Relaxed point defects in Ta3SiTe6 (Pnma)

Each is one defect in a periodic cell, named by the atoms that it adds and removes. Nearby atoms may have rearranged, and its site needn't be the most stable one. Unless it was free, the lattice is the bulk crystal's, which may come from another functional.

One Ta vacancy (Si8Ta23Te48), relaxed in r2SCAN+rVV10:
79
Lattice="0 -14.222 0 -12.7323 14.222 0 -19.0985 14.222 -11.506" pbc="T T T"
Te -26.403 8.852 -11.478
Te -20.033 8.85 -11.475
Te -26.403 12.481 -11.478
Te -20.033 12.483 -11.475
Ta -24.219 10.667 -11.135
Ta -30.583 24.889 -11.133
Si -29.167 17.778 -10.703
Si -22.787 17.778 -10.638
Te -21.115 5.45 -9.772
Te -21.115 15.883 -9.772
Te -27.371 15.92 -9.71
Te -27.371 19.635 -9.71
Ta -27.594 10.667 -9.612
Ta -21.228 10.667 -9.612
Te -23.256 8.773 -9.409
Te -16.889 8.771 -9.41
Te -23.256 12.56 -9.409
Te -16.889 12.562 -9.41
Ta -25.309 17.778 -9.351
Ta -22.122 17.778 -7.99
Ta -15.723 3.556 -7.917
Te -13.707 -1.662 -7.839
Te -20.071 8.773 -7.841
Te -13.707 8.773 -7.839
Te -20.071 12.56 -7.841
Ta -24.408 10.667 -7.638
Ta -18.04 10.667 -7.637
Te -24.201 15.912 -7.558
Te -24.201 19.643 -7.558
Te -17.866 1.756 -7.547
Te -17.866 5.355 -7.547
Si -19.522 3.556 -6.602
Si -13.226 3.556 -6.627
Ta -21.034 10.667 -6.119
Ta -14.677 10.667 -6.115
Te -10.484 -5.371 -5.773
Te -10.484 -1.74 -5.773
Te -16.854 8.845 -5.773
Te -16.854 12.488 -5.773
Te -21.326 15.983 -5.759
Te -21.326 19.572 -5.759
Te -14.984 1.745 -5.719
Te -14.984 5.366 -5.719
Ta -17.136 3.556 -5.388
Ta -10.76 3.556 -5.42
Si -18.615 10.667 -4.885
Si -12.254 10.667 -4.882
Te -7.645 -5.425 -3.953
Te -7.645 -1.686 -3.953
Te -14.016 8.798 -3.951
Te -14.016 12.535 -3.951
Ta -13.75 3.556 -3.859
Ta -7.42 3.556 -3.867
Te -11.746 1.655 -3.712
Te -11.746 5.456 -3.712
Ta -9.739 -3.556 -3.587
Te -18.097 5.433 -3.637
Ta -16.108 10.667 -3.586
Te -18.097 15.9 -3.637
Ta -6.556 -3.556 -2.159
Ta -12.922 10.667 -2.158
Te -8.587 1.654 -2.128
Te -8.587 5.457 -2.128
Te -14.883 1.695 -2.033
Te -14.883 5.416 -2.033
Ta -10.621 3.556 -1.932
Ta -4.202 -10.667 -1.847
Te -4.464 -5.426 -1.792
Te -10.831 -1.686 -1.796
Te -4.464 -1.685 -1.792
Te -10.831 8.797 -1.796
Si -9.071 -3.556 -0.863
Si -2.702 -3.556 -0.859
Ta -7.634 3.556 -0.414
Ta -1.166 -10.667 -0.236
Te -11.729 1.741 -0.054
Te -11.729 5.37 -0.054
Te -5.477 1.744 -0.034
Te -5.477 5.367 -0.034

One Si vacancy (Si7Ta24Te48), relaxed in r2SCAN+rVV10:
79
Lattice="0 -14.222 0 -12.7323 14.222 0 -19.0985 14.222 -11.506" pbc="T T T"
Te -26.406 8.848 -11.472
Te -20.034 8.845 -11.475
Te -26.406 12.485 -11.472
Te -20.034 12.489 -11.475
Te -30.852 16.056 -11.499
Te -30.852 19.499 -11.499
Ta -24.227 10.667 -11.131
Ta -30.591 24.889 -11.129
Si -22.756 17.778 -10.653
Te -21.037 5.442 -9.753
Te -21.037 15.891 -9.753
Te -27.367 15.943 -9.719
Te -27.367 19.612 -9.719
Ta -27.585 10.667 -9.604
Ta -21.221 10.667 -9.61
Ta -19.01 3.556 -9.385
Te -23.256 8.779 -9.405
Te -16.885 8.773 -9.41
Te -23.256 12.554 -9.405
Te -16.885 12.56 -9.41
Ta -25.232 17.778 -9.337
Ta -15.564 3.556 -7.902
Ta -22.056 17.778 -7.927
Te -13.708 -1.659 -7.832
Te -20.07 8.773 -7.835
Te -13.708 8.77 -7.832
Te -20.07 12.56 -7.835
Te -17.752 1.733 -7.651
Te -17.752 5.378 -7.651
Ta -24.416 10.667 -7.633
Ta -18.04 10.667 -7.641
Te -24.147 15.907 -7.563
Te -24.147 19.648 -7.563
Si -19.564 3.556 -6.632
Si -13.185 3.556 -6.603
Ta -21.035 10.667 -6.106
Ta -14.671 10.667 -6.109
Te -10.486 -5.368 -5.769
Te -10.486 -1.743 -5.769
Te -16.856 8.852 -5.771
Te -16.856 12.481 -5.771
Te -14.971 1.746 -5.698
Te -14.971 5.365 -5.698
Te -21.333 15.965 -5.719
Te -21.333 19.59 -5.719
Ta -17.153 3.556 -5.421
Ta -10.786 3.556 -5.396
Si -18.621 10.667 -4.877
Si -12.255 10.667 -4.877
Te -7.656 -5.426 -3.94
Te -7.656 -1.685 -3.94
Ta -7.429 3.556 -3.859
Te -14.021 8.8 -3.945
Te -14.021 12.533 -3.945
Ta -13.756 3.556 -3.836
Te -11.787 1.601 -3.719
Te -18.144 5.443 -3.68
Te -11.787 5.51 -3.719
Te -18.144 15.89 -3.68
Ta -9.748 -3.556 -3.578
Ta -16.114 10.667 -3.581
Ta -6.561 -3.556 -2.151
Ta -12.925 10.667 -2.152
Te -14.967 1.652 -2.099
Te -14.967 5.459 -2.099
Te -8.649 1.738 -2.029
Ta -10.825 3.556 -1.991
Te -8.649 5.373 -2.029
Ta -4.273 3.556 -1.892
Te -4.468 -5.425 -1.787
Te -10.835 -1.682 -1.783
Te -4.468 -1.686 -1.787
Te -10.835 8.793 -1.783
Si -9.073 -3.556 -0.854
Si -2.701 -3.556 -0.85
Ta -1.259 -10.667 -0.425
Ta -7.541 3.556 -0.293
Te -5.412 1.727 -0.015
Te -5.412 5.384 -0.015

One Te vacancy (Si8Ta24Te47), relaxed in r2SCAN+rVV10:
79
Lattice="0 -14.222 0 -12.7323 14.222 0 -19.0985 14.222 -11.506" pbc="T T T"
Te -20.037 8.847 -11.479
Te -26.403 8.851 -11.478
Te -26.396 12.48 -11.479
Te -20.036 12.479 -11.479
Ta -24.221 10.656 -11.136
Ta -30.589 24.885 -11.138
Si -22.896 17.648 -10.694
Si -29.114 17.768 -10.648
Te -27.2 15.928 -9.825
Te -21.031 5.368 -9.73
Te -21.008 15.879 -9.705
Te -27.359 19.679 -9.688
Ta -27.59 10.663 -9.612
Ta -21.222 10.663 -9.611
Te -23.252 8.77 -9.41
Te -16.888 8.771 -9.413
Te -23.255 12.555 -9.414
Te -16.886 12.557 -9.415
Ta -25.235 17.842 -9.395
Ta -18.911 3.53 -9.349
Ta -15.692 3.521 -7.938
Ta -22.089 17.757 -7.918
Te -13.706 -1.666 -7.841
Te -20.07 8.768 -7.842
Te -13.705 8.773 -7.838
Te -20.07 12.554 -7.84
Te -17.787 1.662 -7.569
Te -17.798 5.388 -7.558
Ta -24.406 10.664 -7.641
Ta -18.038 10.663 -7.642
Te -24.186 15.907 -7.582
Te -24.168 19.646 -7.541
Si -13.2 3.533 -6.638
Si -19.569 17.753 -6.617
Ta -21.038 10.662 -6.116
Ta -14.674 10.664 -6.114
Te -10.487 -5.374 -5.773
Te -10.485 -1.744 -5.775
Te -16.852 8.848 -5.774
Te -16.854 12.479 -5.773
Te -14.971 1.717 -5.731
Te -14.981 5.335 -5.729
Te -21.34 15.956 -5.707
Te -21.332 19.574 -5.738
Ta -17.155 3.52 -5.392
Ta -10.79 3.543 -5.388
Si -18.62 10.663 -4.885
Si -12.254 10.664 -4.885
Te -7.65 -5.428 -3.955
Te -7.648 -1.69 -3.951
Te -14.018 8.794 -3.951
Te -14.016 12.534 -3.951
Ta -13.782 3.523 -3.862
Ta -7.427 3.565 -3.825
Te -11.744 1.647 -3.651
Te -18.118 5.444 -3.668
Te -11.774 5.435 -3.668
Ta -9.741 -3.559 -3.587
Ta -16.108 10.665 -3.586
Te -18.139 15.892 -3.591
Ta -6.558 -3.564 -2.16
Ta -12.926 10.664 -2.16
Te -15.003 1.655 -2.073
Te -14.967 5.402 -2.095
Te -8.605 5.519 -2.113
Te -8.528 1.677 -2.035
Ta -10.594 3.56 -1.896
Te -4.465 -5.429 -1.794
Te -10.832 -1.688 -1.795
Te -4.471 -1.688 -1.792
Ta -4.307 3.579 -1.844
Te -10.834 8.796 -1.794
Si -9.07 -3.552 -0.862
Si -2.705 -3.556 -0.861
Ta -7.645 3.667 -0.386
Ta -1.278 -10.7 -0.348
Te -11.791 1.734 -0.034
Te -11.818 5.343 -0.029
Te -5.442 5.426 -0.032
